Relaxed structures from a DFT study of CH2 adsorbed on Si/Ti-terminated C54-TiSi2(131) (axes a < b < c)

They can include metastable forms and reference structures, such as a clean host or a free molecule. Learned potentials proposed many of the starting structures, and made any amorphous part.

A slab (CH2Si48Ti24), relaxed in rev-vdW-DF2 with the first 36 atoms held:
75
Lattice="11.2998 0 0 -0.3276 9.7828 0 0 0 22.5" pbc="T T F"
Ti 2.534 0.134 6.02
Si -0.004 1.211 6
Si 8.731 2.317 6.04
Ti 6.192 3.394 6.02
Si 3.653 4.472 6
Si 1.088 5.578 6.04
Ti 9.849 6.655 6.02
Si 7.311 7.733 6
Si 4.746 8.839 6.04
Si 6.667 0.95 6.576
Si 4.103 2.057 6.615
Ti 1.564 3.134 6.596
Si 10.325 4.211 6.576
Si 7.76 5.317 6.615
Ti 5.221 6.395 6.596
Si 2.682 7.472 6.576
Si 0.117 8.578 6.615
Ti 8.879 9.656 6.596
Si 4.083 0.167 8.302
Si 1.518 1.274 8.342
Ti 10.279 2.351 8.322
Si 7.74 3.428 8.302
Si 5.175 4.535 8.342
Ti 2.636 5.612 8.322
Si 0.098 6.689 8.302
Si 8.832 7.796 8.342
Ti 6.294 8.873 8.322
Si 8.189 1.013 8.918
Ti 5.651 2.09 8.898
Si 3.112 3.168 8.878
Si 0.547 4.274 8.918
Ti 9.308 5.351 8.898
Si 6.769 6.428 8.878
Si 4.204 7.535 8.918
Ti 1.666 8.612 8.898
Si 10.427 9.69 8.878
Si 0.51 2.392 10.626
Si 4.176 5.643 10.612
Si 7.826 8.914 10.626
Si 5.601 0.259 10.679
Ti 3.041 1.332 10.683
Si 9.26 3.508 10.664
Ti 6.697 4.584 10.659
Si 1.624 6.785 10.676
Ti 10.359 7.854 10.685
Ti 9.722 1.037 11.221
Si 7.222 2.146 11.182
Ti 2.079 4.303 11.236
Si 10.877 5.409 11.182
Ti 5.74 7.566 11.216
Si 3.244 8.679 11.178
Si 0.949 0 11.28
Si 4.607 3.264 11.292
Si 8.252 6.529 11.268
Si 8.277 4.542 12.818
Ti 7.142 0.276 12.883
Si 4.684 1.277 12.912
Ti 3.197 6.822 12.867
Si 0.685 7.803 12.938
Si 2.019 2.44 12.955
Ti 10.779 3.591 12.963
Si 5.662 5.732 12.977
Si 9.295 8.979 12.993
Si 11.263 1.058 13.476
Si 8.727 2.119 13.518
Ti 6.21 3.253 13.452
Si 3.69 4.319 13.508
Si 1.27 5.409 13.488
Ti 9.863 6.442 13.458
Si 7.295 7.577 13.506
Si 4.771 8.645 13.533
Ti 2.226 9.778 13.453
C -0.141 4.985 14.659
H 10.993 3.933 15.022
H -0.09 5.587 15.582

A slab (CH2Si48Ti24), relaxed in rev-vdW-DF2 with the first 36 atoms held:
75
Lattice="11.2998 0 0 -0.3276 9.7828 0 0 0 22.5" pbc="T T F"
Ti 2.534 0.134 6.02
Si -0.004 1.211 6
Si 8.731 2.317 6.04
Ti 6.192 3.394 6.02
Si 3.653 4.472 6
Si 1.088 5.578 6.04
Ti 9.849 6.655 6.02
Si 7.311 7.733 6
Si 4.746 8.839 6.04
Si 6.667 0.95 6.576
Si 4.103 2.057 6.615
Ti 1.564 3.134 6.596
Si 10.325 4.211 6.576
Si 7.76 5.317 6.615
Ti 5.221 6.395 6.596
Si 2.682 7.472 6.576
Si 0.117 8.578 6.615
Ti 8.879 9.656 6.596
Si 4.083 0.167 8.302
Si 1.518 1.274 8.342
Ti 10.279 2.351 8.322
Si 7.74 3.428 8.302
Si 5.175 4.535 8.342
Ti 2.636 5.612 8.322
Si 0.098 6.689 8.302
Si 8.832 7.796 8.342
Ti 6.294 8.873 8.322
Si 8.189 1.013 8.918
Ti 5.651 2.09 8.898
Si 3.112 3.168 8.878
Si 0.547 4.274 8.918
Ti 9.308 5.351 8.898
Si 6.769 6.428 8.878
Si 4.204 7.535 8.918
Ti 1.666 8.612 8.898
Si 10.427 9.69 8.878
Si 0.52 2.406 10.624
Si 4.168 5.65 10.628
Si 7.832 8.915 10.622
Si 5.604 0.257 10.68
Ti 3.043 1.33 10.687
Si 9.252 3.514 10.671
Ti 6.7 4.583 10.678
Si 1.605 6.785 10.677
Ti 10.362 7.852 10.697
Ti 9.733 1.048 11.208
Si 7.232 2.14 11.183
Si 4.639 3.23 11.209
Si 10.855 5.4 11.152
Ti 5.749 7.566 11.206
Si 3.24 8.666 11.176
Si 0.948 0.013 11.269
Ti 2.083 4.329 11.271
Si 8.251 6.53 11.282
Ti 7.129 0.28 12.893
Si 4.67 1.299 12.924
Ti 10.796 3.546 12.886
Si 8.337 4.547 12.9
Si 5.649 5.707 12.934
Ti 3.145 6.783 12.903
Si 0.684 7.823 12.907
Si 1.993 2.475 12.976
Si 9.279 9.004 12.974
Ti 2.552 0.01 13.442
Ti 6.223 3.251 13.432
Ti 9.844 6.534 13.421
Si -0.03 1.05 13.468
Si 8.752 2.113 13.525
Si 7.279 7.577 13.488
Si 4.743 8.636 13.485
Si 3.698 4.244 13.559
Si 1.017 5.434 13.584
C 2.629 5.425 14.714
H 3.112 6.419 14.96
H 2.435 5.015 15.715

A slab (CH2Si48Ti24), relaxed in rev-vdW-DF2 with the first 36 atoms held:
75
Lattice="11.2998 0 0 -0.3276 9.7828 0 0 0 22.5" pbc="T T F"
Ti 2.534 0.134 6.02
Si -0.004 1.211 6
Si 8.731 2.317 6.04
Ti 6.192 3.394 6.02
Si 3.653 4.472 6
Si 1.088 5.578 6.04
Ti 9.849 6.655 6.02
Si 7.311 7.733 6
Si 4.746 8.839 6.04
Si 6.667 0.95 6.576
Si 4.103 2.057 6.615
Ti 1.564 3.134 6.596
Si 10.325 4.211 6.576
Si 7.76 5.317 6.615
Ti 5.221 6.395 6.596
Si 2.682 7.472 6.576
Si 0.117 8.578 6.615
Ti 8.879 9.656 6.596
Si 4.083 0.167 8.302
Si 1.518 1.274 8.342
Ti 10.279 2.351 8.322
Si 7.74 3.428 8.302
Si 5.175 4.535 8.342
Ti 2.636 5.612 8.322
Si 0.098 6.689 8.302
Si 8.832 7.796 8.342
Ti 6.294 8.873 8.322
Si 8.189 1.013 8.918
Ti 5.651 2.09 8.898
Si 3.112 3.168 8.878
Si 0.547 4.274 8.918
Ti 9.308 5.351 8.898
Si 6.769 6.428 8.878
Si 4.204 7.535 8.918
Ti 1.666 8.612 8.898
Si 10.427 9.69 8.878
Si 0.518 2.394 10.626
Ti 6.713 4.573 10.646
Si 4.186 5.662 10.626
Si 7.829 8.903 10.613
Si 5.589 0.258 10.681
Ti 3.042 1.33 10.681
Si 9.265 3.518 10.672
Si 1.617 6.784 10.693
Ti 10.367 7.848 10.669
Ti 9.732 1.045 11.188
Si 7.228 2.139 11.172
Si 4.616 3.262 11.25
Ti 2.098 4.306 11.19
Si 10.894 5.404 11.188
Si 3.236 8.67 11.187
Si 8.267 6.517 11.314
Ti 5.753 7.566 11.29
Si 0.623 9.778 11.273
Ti 7.128 0.297 12.875
Si 4.669 1.302 12.916
Ti 10.794 3.546 12.898
Si 8.333 4.516 12.858
Si 5.7 5.671 12.949
Ti 3.173 6.804 12.906
Si 0.701 7.802 12.934
Si 9.255 9.006 12.927
Si 1.977 2.49 12.964
Ti 2.528 0.017 13.447
Ti 6.219 3.251 13.443
Si 11.249 1.032 13.46
Si 8.766 2.083 13.535
Si 3.617 4.307 13.452
Si 1.125 5.367 13.523
Ti 9.845 6.513 13.521
Si 4.688 8.713 13.534
Si 7.231 7.681 13.666
C 8.252 6.833 14.984
H 7.786 5.983 15.495
H 8.632 7.581 15.708

A slab (CH2Si48Ti24), relaxed in rev-vdW-DF2 with the first 36 atoms held:
75
Lattice="11.2998 0 0 -0.3276 9.7828 0 0 0 22.5" pbc="T T F"
Ti 2.534 0.134 6.02
Si -0.004 1.211 6
Si 8.731 2.317 6.04
Ti 6.192 3.394 6.02
Si 3.653 4.472 6
Si 1.088 5.578 6.04
Ti 9.849 6.655 6.02
Si 7.311 7.733 6
Si 4.746 8.839 6.04
Si 6.667 0.95 6.576
Si 4.103 2.057 6.615
Ti 1.564 3.134 6.596
Si 10.325 4.211 6.576
Si 7.76 5.317 6.615
Ti 5.221 6.395 6.596
Si 2.682 7.472 6.576
Si 0.117 8.578 6.615
Ti 8.879 9.656 6.596
Si 4.083 0.167 8.302
Si 1.518 1.274 8.342
Ti 10.279 2.351 8.322
Si 7.74 3.428 8.302
Si 5.175 4.535 8.342
Ti 2.636 5.612 8.322
Si 0.098 6.689 8.302
Si 8.832 7.796 8.342
Ti 6.294 8.873 8.322
Si 8.189 1.013 8.918
Ti 5.651 2.09 8.898
Si 3.112 3.168 8.878
Si 0.547 4.274 8.918
Ti 9.308 5.351 8.898
Si 6.769 6.428 8.878
Si 4.204 7.535 8.918
Ti 1.666 8.612 8.898
Si 10.427 9.69 8.878
Si 0.499 2.395 10.613
Si 4.161 5.65 10.622
Si 7.814 8.919 10.594
Si 5.589 0.267 10.683
Ti 3.03 1.339 10.704
Si 9.249 3.523 10.676
Ti 6.694 4.597 10.677
Si 1.621 6.773 10.668
Ti 10.347 7.872 10.749
Ti 9.717 1.039 11.229
Si 7.221 2.162 11.167
Ti 2.078 4.287 11.233
Si 10.879 5.411 11.174
Ti 5.742 7.57 11.215
Si 3.243 8.668 11.158
Si 4.603 3.268 11.285
Si 8.256 6.519 11.275
Si 0.918 0.034 11.381
Si 0.768 7.752 12.838
Ti 7.137 0.288 12.867
Si 4.699 1.294 12.9
Ti 10.783 3.58 12.884
Si 8.324 4.587 12.927
Ti 3.164 6.81 12.887
Si 5.648 5.739 12.971
Si 2.051 2.481 13.078
Si 9.241 8.997 13.08
Si 8.669 2.191 13.447
Ti 9.898 6.511 13.436
Ti 2.286 9.77 13.42
Si 0.024 1.137 13.48
Ti 6.212 3.28 13.453
Si 3.632 4.344 13.513
Si 7.272 7.586 13.5
Si 4.783 8.641 13.515
Si 1.141 5.351 13.564
C 10.245 9.602 14.658
H 10.938 8.92 15.17
H 9.87 0.263 15.382
